Relaxed structures: P63/mmc AuSn(0001) on I4/mcm KInTe2(100)

4 cells of AuSn(0001) on 1 of KInTe2(100), with [1-100] along [001]; the film is strained by −0.5% and −2.3% in the plane and +1.7% along its normal. The learned potential PET-MAD placed the film on the substrate, for up to three pairs of terminations. DFT then relaxed up to 6 Å on each side of the interface, with the rest of the substrate held and the rest of the film rigid, and the same atoms of each slab alone.

The interface (20 Au, 12 In, 12 K, 20 Sn and 24 Te atoms), relaxed in r2SCAN+rVV10:
88
Lattice="7.3357 0 0 0 8.6211 0 0 0 51.84" pbc="T T F"
Te 7.334 1.601 6.51
Te 3.667 7.028 6.516
In 1.832 0.004 7.948
In 5.503 0.004 7.948
K 1.837 4.316 8.227
K 5.497 4.314 8.228
Te 3.667 1.516 9.49
Te 7.334 7.109 9.491
Te -0.001 2.77 10.881
Te 3.67 5.85 10.882
K 1.834 0 12.383
K 5.502 0 12.383
In 1.834 4.311 12.383
In 5.502 4.311 12.383
Te 3.668 2.788 13.906
Te 0 5.833 13.906
Te 0 1.523 15.171
Te 3.668 7.098 15.171
In 1.834 0 16.694
In 5.502 0 16.694
K 1.834 4.311 16.694
K 5.502 4.311 16.694
Te 3.668 1.523 18.217
Te 0 7.098 18.217
Te 0 2.788 19.482
Te 3.668 5.833 19.482
K 1.834 0 21.005
K 5.502 0 21.005
In 1.834 4.311 21.005
In 5.502 4.311 21.005
Te 3.668 2.788 22.527
Te 0 5.833 22.527
Te 0 1.523 23.792
Te 3.668 7.098 23.792
In 1.834 0 25.315
In 5.502 0 25.315
K 1.834 4.311 25.315
K 5.502 4.311 25.315
Te 3.658 1.57 26.771
Te 0.023 7.045 26.775
Te 6.918 2.947 28.462
Te 3.354 5.422 28.513
K 5.286 8.238 29.135
K 1.747 0.418 29.392
In 1.436 4.178 30.199
In 5.047 4.071 30.378
Te 0.162 6.601 31.029
Te 4.294 1.541 31.604
Au 7.079 1.157 32.319
Au 1.863 3 32.534
Au 5.547 5.567 32.582
Au 1.805 7.853 32.742
Sn 2.979 5.417 33.578
Sn 6.7 3.318 34.047
Sn 6.566 7.691 34.194
Sn 3.058 1.092 34.317
Au 1.847 3.401 35.378
Au 5.266 5.445 35.38
Au 5.504 1.226 35.493
Au 1.754 7.388 35.484
Sn 0.478 5.369 36.803
Sn 0.621 1.163 36.863
Sn 4.248 3.329 36.883
Sn 4.243 7.588 36.891
Au 5.465 1.13 38.315
Au 1.797 3.285 38.315
Au 5.465 5.441 38.315
Au 1.797 7.596 38.315
Sn 2.998 1.131 39.736
Sn 6.666 3.286 39.736
Sn 2.998 5.441 39.736
Sn 6.666 7.597 39.736
Au 5.465 1.131 41.158
Au 1.797 3.287 41.158
Au 5.465 5.442 41.158
Au 1.797 7.597 41.158
Sn 0.595 1.131 42.604
Sn 4.263 3.286 42.604
Sn 0.595 5.441 42.604
Sn 4.263 7.597 42.604
Au 5.456 1.131 44.077
Au 1.788 3.286 44.077
Au 5.456 5.441 44.077
Au 1.788 7.597 44.077
Sn 2.992 1.13 45.344
Sn 6.66 3.285 45.344
Sn 2.992 5.44 45.344
Sn 6.66 7.596 45.344

The strained slab of P63/mmc AuSn(0001) alone (20 Au and 20 Sn atoms), relaxed in r2SCAN+rVV10:
40
Lattice="7.3357 0 0 0 8.6211 0 0 0 26.88" pbc="T T F"
Sn 5.276 5.373 7.005
Au 1.513 1.598 7.867
Sn 6.958 8.277 8.008
Au 3.826 3.085 8.078
Sn 3.692 8.561 8.082
Sn 6.559 3.019 8.555
Au 0.279 5.683 8.576
Au 3.07 5.815 8.564
Au 1.726 3.564 9.918
Au 1.633 7.746 10.006
Au 5.421 0.971 10.053
Au 5.331 5.318 10.114
Sn 4.147 7.522 11.338
Sn 0.567 1.197 11.415
Sn 4.136 3.167 11.365
Sn 0.546 5.459 11.493
Au 5.44 1.078 12.88
Au 1.772 3.233 12.88
Au 5.44 5.388 12.88
Au 1.772 7.544 12.88
Sn 2.973 1.079 14.3
Sn 6.641 3.234 14.3
Sn 2.973 5.389 14.3
Sn 6.641 7.545 14.3
Au 5.44 1.079 15.723
Au 1.772 3.235 15.723
Au 5.44 5.39 15.723
Au 1.772 7.545 15.723
Sn 0.569 1.079 17.169
Sn 4.237 3.234 17.169
Sn 0.569 5.389 17.169
Sn 4.237 7.545 17.169
Au 5.43 1.079 18.642
Au 1.763 3.234 18.642
Au 5.43 5.389 18.642
Au 1.763 7.545 18.642
Sn 2.966 1.078 19.909
Sn 6.634 3.233 19.909
Sn 2.966 5.388 19.909
Sn 6.634 7.544 19.909

The interface (20 Au, 12 In, 12 K, 20 Sn and 24 Te atoms), relaxed in r2SCAN+rVV10:
88
Lattice="7.3357 0 0 0 8.6211 0 0 0 53.76" pbc="T T F"
Te 7.334 1.601 7.076
Te 3.667 7.028 7.081
In 1.832 0.004 8.514
In 5.503 0.004 8.514
K 1.837 4.316 8.793
K 5.497 4.314 8.794
Te 3.667 1.516 10.056
Te 7.334 7.109 10.056
Te -0.001 2.77 11.447
Te 3.67 5.85 11.447
K 1.834 0 12.949
K 5.502 0 12.949
In 1.834 4.311 12.949
In 5.502 4.311 12.949
Te 3.668 2.788 14.472
Te 0 5.833 14.472
Te 0 1.523 15.737
Te 3.668 7.098 15.737
In 1.834 0 17.26
In 5.502 0 17.26
K 1.834 4.311 17.26
K 5.502 4.311 17.26
Te 3.668 1.523 18.783
Te 0 7.098 18.783
Te 0 2.788 20.048
Te 3.668 5.833 20.048
K 1.834 0 21.57
K 5.502 0 21.57
In 1.834 4.311 21.57
In 5.502 4.311 21.57
Te 3.668 2.788 23.093
Te 0 5.833 23.093
Te 0 1.523 24.358
Te 3.668 7.098 24.358
In 1.834 0 25.881
In 5.502 0 25.881
K 1.834 4.311 25.881
K 5.502 4.311 25.881
Te 3.669 1.521 27.427
Te 0.003 7.094 27.425
Te 0.011 2.703 28.623
Te 3.668 5.902 28.627
In 1.848 4.291 30.074
In 5.516 4.31 30.064
K 1.816 0.005 30.247
K 5.489 8.594 30.224
Te 3.692 2.706 31.555
Te 0.021 5.886 31.56
Sn 7.026 0.896 33.727
Sn 3.362 7.588 33.722
Sn 3.44 3.196 34.424
Sn 7.111 5.293 34.416
Au 2.076 0.969 35.146
Au 6.024 2.953 35.235
Au 2.357 5.535 35.237
Au 5.743 7.513 35.153
Sn 4.616 0.938 36.641
Sn 0.948 7.544 36.637
Sn 0.935 3.073 36.871
Sn 4.604 5.406 36.87
Au 2.193 0.966 38.122
Au 5.729 3.167 38.1
Au 2.062 5.312 38.1
Au 5.862 7.512 38.124
Sn 6.995 1.007 39.559
Sn 3.327 3.162 39.559
Sn 6.995 5.317 39.559
Sn 3.327 7.473 39.559
Au 2.125 1.006 40.98
Au 5.793 3.161 40.98
Au 2.125 5.317 40.98
Au 5.793 7.472 40.98
Sn 4.597 1.008 42.418
Sn 0.929 3.163 42.418
Sn 4.597 5.319 42.418
Sn 0.929 7.474 42.418
Au 2.127 1.011 43.812
Au 5.795 3.167 43.812
Au 2.127 5.322 43.812
Au 5.795 7.477 43.812
Sn 6.997 1.006 45.449
Sn 3.329 3.161 45.449
Sn 6.997 5.317 45.449
Sn 3.329 7.472 45.449
Au 2.126 1.005 46.668
Au 5.794 3.16 46.668
Au 2.126 5.315 46.668
Au 5.794 7.47 46.668

The strained slab of P63/mmc AuSn(0001) alone (20 Au and 20 Sn atoms), relaxed in r2SCAN+rVV10:
40
Lattice="7.3357 0 0 0 8.6211 0 0 0 25.92" pbc="T T F"
Sn 7.071 0.991 6.579
Sn 3.403 3.146 6.579
Sn 7.071 5.301 6.579
Sn 3.403 7.457 6.579
Au 2.217 0.991 7.907
Au 5.885 3.146 7.907
Au 2.217 5.302 7.907
Au 5.885 7.457 7.907
Sn 4.659 0.991 9.32
Sn 0.991 3.147 9.32
Sn 4.659 5.302 9.32
Sn 0.991 7.457 9.32
Au 2.168 0.991 10.797
Au 5.836 3.146 10.797
Au 2.168 5.302 10.797
Au 5.836 7.457 10.797
Sn 7.044 0.991 12.211
Sn 3.376 3.146 12.211
Sn 7.044 5.301 12.211
Sn 3.376 7.457 12.211
Au 2.175 0.99 13.631
Au 5.843 3.145 13.631
Au 2.175 5.301 13.631
Au 5.843 7.456 13.631
Sn 4.647 0.992 15.07
Sn 0.979 3.147 15.07
Sn 4.647 5.303 15.07
Sn 0.979 7.458 15.07
Au 2.176 0.995 16.463
Au 5.844 3.151 16.463
Au 2.176 5.306 16.463
Au 5.844 7.461 16.463
Sn 7.046 0.99 18.101
Sn 3.378 3.145 18.101
Sn 7.046 5.301 18.101
Sn 3.378 7.456 18.101
Au 2.176 0.989 19.319
Au 5.844 3.144 19.319
Au 2.176 5.299 19.319
Au 5.844 7.454 19.319
